Relaxed structures: FrSnBr3

The amount of Al in FrSnBr3 was varied, by putting it in place of one Sn atom in cells of 40 and 20 atoms. In each cell the atoms and the lattice relaxed.

FrSnBr3 (Pm-3m), relaxed in r2SCAN+D3(BJ) (our DFT code):
{"group": "Pm-3m", "cell": {"a": 5.82}, "sites": [["Br", "3c", 0, 0.5, 0.5], ["Fr", "1a", 0, 0, 0], ["Sn", "1b", 0.5, 0.5, 0.5]]}

FrSnBr3 (Pm-3m), relaxed in HSE06 (VASP):
{"group": "Pm-3m", "cell": {"a": 5.876}, "sites": [["Br", "3c", 0, 0.5, 0.5], ["Fr", "1a", 0, 0, 0], ["Sn", "1b", 0.5, 0.5, 0.5]]}

Al substituting for Sn in FrSnBr3 (Pm-3m), 12.5% Al, relaxed in r2SCAN (our DFT code):
{"group": "Pm-3m", "cell": {"a": 11.6}, "sites": [["Al", "1a", 0, 0, 0], ["Br", "6e", 0, 0, 0.2323], ["Br", "6f", 0.2494, 0.5, 0.5], ["Br", "12h", 0, 0.2493, 0.5], ["Fr", "8g", 0.2474, 0.2474, 0.2474], ["Sn", "1b", 0.5, 0.5, 0.5], ["Sn", "3c", 0, 0.5, 0.5], ["Sn", "3d", 0, 0, 0.5]]}

Al substituting for Sn in FrSnBr3 (Pm-3m), 12.5% Al, relaxed in PBEsol (our DFT code):
{"group": "Pm-3m", "cell": {"a": 11.465}, "sites": [["Al", "1a", 0, 0, 0], ["Br", "6e", 0, 0, 0.2339], ["Br", "6f", 0.2498, 0.5, 0.5], ["Br", "12h", 0, 0.2496, 0.5], ["Fr", "8g", 0.2478, 0.2478, 0.2478], ["Sn", "1b", 0.5, 0.5, 0.5], ["Sn", "3c", 0, 0.5, 0.5], ["Sn", "3d", 0, 0, 0.5]]}

Al substituting for Sn in FrSnBr3 (Pm-3m), 12.5% Al, relaxed in r2SCAN+D3(BJ) (our DFT code):
{"group": "Pm-3m", "cell": {"a": 11.53}, "sites": [["Al", "1a", 0, 0, 0], ["Br", "6e", 0, 0, 0.2328], ["Br", "6f", 0.2502, 0.5, 0.5], ["Br", "12h", 0, 0.2493, 0.5], ["Fr", "8g", 0.2471, 0.2471, 0.2471], ["Sn", "1b", 0.5, 0.5, 0.5], ["Sn", "3c", 0, 0.5, 0.5], ["Sn", "3d", 0, 0, 0.5]]}

Al substituting for Sn in FrSnBr3 (Pm-3m), 25% Al, spin-polarized, relaxed in r2SCAN (our DFT code):
{"group": "Im-3m", "cell": {"a": 11.471}, "sites": [["Al", "2a", 0, 0, 0], ["Br", "12d", 0, 0.25, 0.5], ["Br", "12e", 0, 0, 0.2326], ["Fr", "8c", 0.25, 0.25, 0.25], ["Sn", "6b", 0, 0, 0.5]]}

Al substituting for Sn in FrSnBr3 (Pm-3m), 25% Al, spin-polarized, relaxed in PBEsol (our DFT code):
{"group": "Im-3m", "cell": {"a": 11.336}, "sites": [["Al", "2a", 0, 0, 0], ["Br", "12d", 0, 0.25, 0.5], ["Br", "12e", 0, 0, 0.2339], ["Fr", "8c", 0.25, 0.25, 0.25], ["Sn", "6b", 0, 0, 0.5]]}

Al substituting for Sn in FrSnBr3 (Pm-3m), 25% Al, spin-polarized, relaxed in r2SCAN+D3(BJ) (our DFT code):
{"group": "Im-3m", "cell": {"a": 11.398}, "sites": [["Al", "2a", 0, 0, 0], ["Br", "12d", 0, 0.25, 0.5], ["Br", "12e", 0, 0, 0.233], ["Fr", "8c", 0.25, 0.25, 0.25], ["Sn", "6b", 0, 0, 0.5]]}

Al substituting for Sn in FrSnBr3 (Pm-3m), 25% Al, spin-polarized, relaxed in HSE06 (VASP):
{"group": "Im-3m", "cell": {"a": 11.51}, "sites": [["Al", "2a", 0, 0, 0], ["Br", "12d", 0, 0.25, 0.5], ["Br", "12e", 0, 0, 0.2324], ["Fr", "8c", 0.25, 0.25, 0.25], ["Sn", "6b", 0, 0, 0.5]]}
